Relaxed point defects in CuPtAsS2 (Cmc21)

Each is one defect in a periodic cell, named by the atoms that it adds and removes. Nearby atoms may have rearranged, and its site needn't be the most stable one. Unless it was free, the lattice is the bulk crystal's, which may come from another functional.

One S vacancy (As12Cu12Pt12S23), relaxed in r2SCAN:
59
Lattice="11.3024 0 0 -5.6512 -7.9123 -5.8709 -22.6049 15.8246 0" pbc="T T T"
Pt -5.651 -2.811 -5.86
Cu -5.651 -7.093 -5.752
Cu -1.878 -7.097 -5.769
Cu 1.878 -7.097 -5.769
Pt -9.411 -2.796 -5.827
Pt -1.891 -2.796 -5.827
Cu -15.074 0.817 -5.807
Cu -11.302 0.802 -5.759
Cu -7.53 0.817 -5.807
Pt -18.844 5.11 -5.833
Pt -15.064 5.11 -5.833
As -7.509 -4.215 -5.168
As -3.793 -4.215 -5.168
As 0 -4.235 -5.193
As -16.954 3.685 -5.195
As -13.165 3.668 -5.219
As -9.439 3.668 -5.219
S -1.882 -1.87 -3.599
S 1.882 -1.87 -3.599
S -11.302 1.287 -3.558
S -7.502 1.292 -3.602
S -3.8 1.292 -3.602
S -11.302 6.039 -3.602
S -18.847 6.061 -3.596
S -15.06 6.061 -3.596
S -20.74 9.183 -3.56
S -13.167 9.183 -3.56
S -16.954 9.237 -3.544
Pt -9.417 2.775 -2.917
Pt -5.651 2.791 -2.901
Pt -1.885 2.775 -2.917
Pt -22.605 10.688 -2.904
Pt -18.813 10.694 -2.896
Pt -15.094 10.694 -2.896
Cu 0 -0.827 -2.811
Cu -16.954 7.103 -2.831
Cu -13.171 7.085 -2.786
Cu -9.434 7.085 -2.786
Cu -3.496 -0.645 -2.666
Cu 3.496 -0.645 -2.666
As -16.954 12.345 -2.461
As -11.302 4.202 -2.279
As -7.542 4.223 -2.253
As -3.76 4.223 -2.253
As -20.705 12.11 -2.25
As -13.203 12.11 -2.25
S 5.651 1.848 -0.684
S -1.888 1.855 -0.665
S 1.888 1.855 -0.665
S -15.083 9.753 -0.693
S -11.302 9.765 -0.688
S -7.522 9.753 -0.693
S -9.451 6.583 -0.574
S -5.651 6.602 -0.624
S -1.851 6.583 -0.574
S -18.83 14.502 -0.604
S -15.077 14.502 -0.604
S -11.302 14.52 -0.608
Pt -16.954 13.01 -0.009
